Relaxed surfaces of Nb2TiO7 (Cm)

Miller indices refer to the conventional cell with roughly a = 20.4 Å, b = 3.8 Å, c = 11.9 Å, beta = 120.2°. A slab's termination, or an adsorbate's site, needn't be the most stable one. Unless it was free, the lattice is the bulk crystal's, which may come from another functional.

A (001) slab (6 Nb, 21 O and 3 Ti atoms), relaxed in r2SCAN with the first 8 atoms held:
30
Lattice="3.8033 0 0 -1.9017 10.2184 0 0 0 23.5122" pbc="T T F"
Nb 1.902 6.474 11.584
O 0 1.95 11.67
O 1.902 4.294 11.778
O 0 5.979 11.779
Nb 1.902 10.215 11.811
O 1.902 0.012 11.868
Nb 0 3.76 11.904
O 1.902 8.266 11.949
O 1.902 8.176 7.548
O 0 10.187 7.55
O 0 5.921 7.663
O 0 1.965 7.822
O 1.902 4.262 7.786
Ti 1.902 6.45 7.907
Nb 0 0.06 8.015
Ti 0 3.858 8.168
O 1.902 6.536 9.773
O 1.902 10.091 9.842
O 0 3.93 9.93
O 1.902 6.333 13.78
O 0 0.103 13.888
O 0 3.731 13.852
Nb 1.902 6.384 15.534
Ti 0 3.726 15.626
Nb 0 0.04 15.668
O 1.902 4.247 15.96
O 0 5.9 15.975
O 1.902 8.194 15.979
O 0 1.982 16.09
O 0 10.181 16.144

A (010) slab (36 Nb, 126 O and 18 Ti atoms), relaxed in r2SCAN with the first 60 atoms held:
180
Lattice="11.9288 0 0 1.689 17.6865 0 0 0 24.2883" pbc="T T F"
Nb 0.014 0.012 11.193
O 4.701 0.464 11.193
O 1.86 0.914 11.193
Ti 6.648 1.314 11.193
O 11.086 1.767 11.193
Nb 3.308 2.003 11.193
O 8.34 2.132 11.193
O 5.342 3.077 11.193
Nb 9.872 3.136 11.193
O 2.415 3.738 11.193
O 11.625 4.362 11.193
O 8.948 5.12 11.193
Nb 1.246 5.207 11.193
O 3.085 6.626 11.193
O 12.265 7.121 11.193
O 6.88 8.871 11.193
O 1.306 10.575 11.193
O 10.492 11.124 11.193
Ti 12.417 12.447 11.193
O 4.673 12.506 11.193
O 1.983 13.297 11.193
O 11.251 14.031 11.193
Nb 3.67 14.488 11.193
O 8.278 14.606 11.193
O 5.282 15.451 11.193
Nb 10.411 15.659 11.193
O 2.56 15.937 11.193
Ti 6.901 16.402 11.193
O 11.805 16.837 11.193
O 8.794 17.232 11.193
O 0.071 0.027 13.095
O 6.426 1.732 13.095
O 3.683 2.28 13.095
Ti 5.608 3.604 13.095
O 9.793 3.663 13.095
O 7.103 4.454 13.095
O 4.442 5.187 13.095
Nb 8.79 5.645 13.095
O 1.469 5.762 13.095
O 10.402 6.608 13.095
Nb 3.602 6.816 13.095
O 7.68 7.094 13.095
Ti 12.02 7.559 13.095
O 4.996 7.994 13.095
O 1.985 8.388 13.095
Nb 6.823 8.855 13.095
O 11.51 9.307 13.095
O 8.669 9.757 13.095
Ti 1.528 10.158 13.095
O 5.966 10.611 13.095
Nb 10.117 10.846 13.095
O 3.22 10.975 13.095
O 12.151 11.92 13.095
Nb 4.752 11.979 13.095
O 9.224 12.581 13.095
O 6.505 13.206 13.095
O 3.828 13.963 13.095
Nb 8.055 14.05 13.095
O 9.894 15.469 13.095
O 7.146 15.964 13.095
O 10.515 14.825 6.284
O 11.063 1.737 6.876
O 2.588 3.747 6.912
O 2.563 16.11 6.932
O 11.716 4.317 7.013
O 1.872 13.451 7.042
O 8.714 17.378 7.025
O 4.713 0.595 7.103
O 8.29 2.328 7.066
O 5.227 15.507 7.102
O 1.863 1.046 7.174
O 6.868 8.85 7.227
Nb 0.028 0.075 7.407
Nb 3.343 2.124 7.419
O 5.378 3.004 7.436
Nb 9.949 3.251 7.384
O 9.099 5.004 7.374
Nb 1.284 5.377 7.397
O 12.328 7.004 7.438
O 10.776 11.383 7.426
O 4.536 12.755 7.382
Nb 3.484 14.395 7.403
O 8.028 14.892 7.42
Nb 10.167 16.081 7.397
O 11.815 16.998 7.414
Ti 6.599 1.543 7.499
O 3.03 6.449 7.479
O 1.481 10.57 7.501
Ti 12.532 12.053 7.498
Ti 6.749 16.364 7.502
Nb 6.869 8.884 8.928
O 7.723 7.082 9.144
O 5.003 8.013 9.143
O 8.743 9.817 9.077
O 6.009 10.697 9.097
O 0.161 0.117 9.176
O 3.579 2.3 9.248
O 9.953 3.428 9.214
Nb 8.773 5.631 9.171
Nb 3.617 6.863 9.203
Nb 10.167 10.904 9.175
Nb 4.841 12.053 9.167
O 9.176 12.63 9.206
Nb 8.069 14.113 9.175
O 3.592 14.211 9.224
O 9.907 15.452 9.249
O 6.512 1.633 9.274
Ti 5.583 3.712 9.296
O 7.187 4.375 9.288
O 1.399 5.507 9.263
O 10.425 6.584 9.306
Ti 11.972 7.56 9.28
O 2.038 8.305 9.327
O 11.574 9.342 9.262
O 3.286 11.02 9.35
O 12.296 12.017 9.315
O 6.435 13.377 9.303
O 7.006 16.156 9.295
O 4.515 5.165 9.351
Ti 1.682 10.097 9.376
Ti 6.802 1.253 14.913
O 8.406 2.177 14.939
O 11.324 14.008 14.937
O 4.765 0.499 15.026
O 5.487 3.173 14.973
O 11.554 4.534 14.985
O 3.098 6.609 15.039
O 12.126 7.313 14.993
O 1.392 10.476 15.014
O 10.388 11.143 15.04
Ti 12.392 12.555 14.992
O 2.067 13.218 15
O 8.207 14.35 15.025
O 5.306 15.427 14.983
Ti 6.852 16.404 15.008
O 8.847 17.149 14.961
Nb 3.358 2.061 15.113
Nb 9.961 3.21 15.122
O 2.367 3.786 15.083
Nb 1.26 5.27 15.113
O 8.712 5.368 15.064
O 6.97 8.96 15.112
O 4.833 12.271 15.075
Nb 3.653 14.475 15.118
Nb 10.426 15.706 15.085
O 2.603 15.926 15.144
O 11.812 16.856 15.145
O 1.934 0.974 15.211
O 11.129 1.854 15.191
Nb 0.06 0.041 15.36
O 6.601 1.727 16.787
Ti 5.723 3.209 16.79
Ti 11.869 7.521 16.786
Ti 1.479 10.386 16.789
O 9.839 15.292 16.81
O 7.208 15.848 16.85
O 3.967 2.54 16.862
O 9.656 3.912 16.907
Nb 8.604 5.551 16.886
O 1.219 6.049 16.868
Nb 3.358 7.238 16.891
O 5.006 8.155 16.875
Nb 6.837 8.918 16.881
Nb 10.152 10.967 16.869
O 12.187 11.847 16.852
Nb 4.829 12.094 16.905
O 3.979 13.848 16.914
Nb 8.093 14.22 16.891
O 0.059 0.007 17.062
O 8.672 9.889 17.114
O 6.992 4.608 17.246
O 10.347 6.664 17.187
O 11.521 9.439 17.186
O 3.17 11.171 17.223
O 1.905 8.535 17.263
O 6.596 13.16 17.275
O 7.683 7.267 17.357
O 5.943 10.581 17.413
O 9.397 12.591 17.376
O 3.706 5.982 18.004

A (110) slab (18 Nb, 63 O and 9 Ti atoms), relaxed in r2SCAN with the first 30 atoms held:
90
Lattice="10.3939 0 0 -4.5179 10.3812 0 0 0 25.5765" pbc="T T F"
O 9.362 0.666 11.108
O 3.109 4.51 11.476
O 4.885 6.663 11.58
O 3.178 0.659 11.897
Nb 5.186 4.379 11.879
O 5.141 2.624 12.056
O 7.011 4.689 12.187
Nb 5.321 0.508 12.314
O -1.378 6.918 12.326
O 0.903 9.072 12.525
O 7.083 0.905 12.602
Nb -1.466 4.631 12.552
Ti 0.765 7.206 12.697
O 9.141 2.846 12.781
O 0.53 5.102 12.876
Nb 8.999 0.806 12.971
O 2.495 6.752 13.069
Ti 2.268 4.705 13.243
O 4.314 9.182 13.152
O 0.526 0.703 13.341
O 2.28 2.838 13.443
Nb 4.629 7.401 13.399
Nb 2.305 0.971 13.646
O 4.475 5.038 13.621
O 6.429 7.349 13.742
O -2.03 9.311 13.896
O 4.486 0.89 14.062
Ti -2.043 7.6 14.075
O -1.866 5.288 14.353
O -0.048 7.411 14.468
O 9.936 0.407 7.188
O 3.882 4.117 7.812
O 5.917 2.238 7.933
O 7.816 4.4 8.036
O 5.614 6.127 7.957
Nb 5.735 4.074 8.132
O 3.913 0.377 8.193
O 1.42 8.681 8.452
Nb 5.852 0.209 8.6
O -0.585 6.515 8.704
O 7.673 0.472 8.792
Nb -0.905 4.395 8.844
Nb 9.655 0.504 8.866
O -0.607 2.593 8.933
O 1.2 4.797 8.853
Ti 1.325 6.911 9.124
O 5.006 8.787 9.212
O 1.186 0.333 9.446
Ti 2.896 4.304 9.418
O 3.161 6.375 9.356
Nb 5.234 7.04 9.538
O 2.884 2.499 9.75
Nb 2.93 0.575 9.8
O 5.337 4.429 9.922
O 7.116 6.992 10.044
O -1.321 8.962 10.184
O 5.287 0.512 10.34
Ti -1.503 7.248 10.312
O -1.252 4.851 10.613
O 0.741 7.076 10.793
O 8.783 1.004 15.015
O 2.345 4.834 15.191
O 4.218 7.122 15.348
O 2.217 0.999 15.652
Nb 4.525 4.763 15.659
O 4.437 2.98 15.783
O 6.308 5.061 15.9
O -2.173 7.407 15.99
Nb 4.7 0.952 16.168
O 0.241 9.479 16.21
Nb -2.111 5.006 16.366
Ti 0.107 7.609 16.442
O -0.144 5.516 16.607
Nb 8.432 1.144 16.73
O 6.422 1.262 16.739
O 8.355 3.208 16.73
Ti 1.699 4.951 16.867
O 1.795 7.154 17.084
Nb 3.879 7.671 17.09
O 3.646 9.544 17.076
O 3.638 5.438 17.285
Nb 1.734 1.16 17.396
O 1.625 3.266 17.492
O -0.285 1.258 17.557
Ti -2.599 7.787 17.702
O 3.652 1.234 17.752
O 7.793 5.875 17.949
O 5.496 7.592 17.851
O -2.924 9.744 17.893
O -0.865 7.888 18.064

A (40-1) slab (18 Nb, 63 O and 9 Ti atoms), relaxed in r2SCAN with the first 39 atoms held:
90
Lattice="3.8033 0 0 1.9017 20.7197 0 0 0 29.6434" pbc="T T F"
Nb 3.803 5.23 11.666
O 3.803 7.004 12.033
O 1.902 9 12.071
Nb 3.803 9.058 12.06
O 3.803 11.078 12.06
Nb 3.803 12.842 12.529
O 1.902 13.39 12.481
O 3.803 15.22 12.572
O 3.803 19.376 12.932
Nb 1.902 15.659 12.98
O 1.902 17.421 13.082
O 1.902 2.525 13.242
Nb 1.902 19.529 13.443
O 3.803 0.624 13.697
Ti 3.803 2.503 13.714
O 3.803 4.627 13.652
O 3.803 9.035 14.019
O 3.803 12.777 14.361
O 1.902 15.229 14.807
O 1.902 19.016 15.198
O 3.803 2.845 15.509
Ti 3.803 4.911 15.451
O 3.803 6.781 15.62
Nb 3.803 8.65 15.803
O 1.902 4.877 15.952
O 3.803 10.683 16.16
O 1.902 8.731 16.346
Ti 3.803 12.399 16.291
O 1.902 12.864 16.654
O 3.803 14.704 16.666
Nb 1.902 15.162 16.757
O 1.902 16.936 17.124
O 3.803 0.29 17.151
O 3.803 18.932 17.162
Nb 1.902 18.99 17.152
Nb 3.803 2.054 17.621
O 1.902 2.602 17.573
O 3.803 4.432 17.664
O 3.803 8.589 18.024
O 3.803 1.214 7.338
O 1.902 5.067 7.372
O 3.803 7.287 7.608
O 1.902 9.3 7.769
Nb 3.803 5.568 7.852
Nb 1.902 1.134 7.981
Nb 3.803 9.496 8.316
O 1.902 13.228 8.274
O 3.803 11.271 8.447
O 3.803 15.229 8.612
Ti 3.803 13.273 8.661
O 3.803 20.289 8.914
O 1.902 2.414 9.196
O 3.803 5.342 9.656
O 3.803 8.969 10.066
Ti 3.803 15.558 10.298
O 3.803 17.697 10.3
O 3.803 13.581 10.476
O 1.902 15.723 10.845
Nb 3.803 19.404 10.754
O 1.902 0.771 11.207
O 1.902 19.555 11.216
Ti 1.902 2.459 11.31
O 3.803 2.94 11.533
O 1.902 4.754 11.501
Nb 1.902 4.92 18.044
O 1.902 6.639 18.191
O 3.803 12.488 18.289
Nb 1.902 8.846 18.608
O 1.902 10.619 18.743
O 1.902 14.628 18.676
Ti 1.902 12.548 18.797
O 1.902 19.033 19.091
O 3.803 1.809 19.449
O 1.902 4.499 19.93
O 1.902 8.365 20.357
O 1.902 12.918 20.512
Ti 1.902 14.805 20.539
O 3.803 14.861 20.883
O 1.902 16.759 20.904
Nb 1.902 18.553 20.892
Ti 3.803 1.438 21.307
O 3.803 18.688 21.349
O 1.902 1.885 21.702
Nb 1.902 3.947 21.727
O 3.803 6.853 21.735
O 1.902 20.524 21.714
O 3.803 3.439 21.958
Nb 1.902 7.31 22.072
O 1.902 5.295 22.873
O 1.902 8.396 23.366
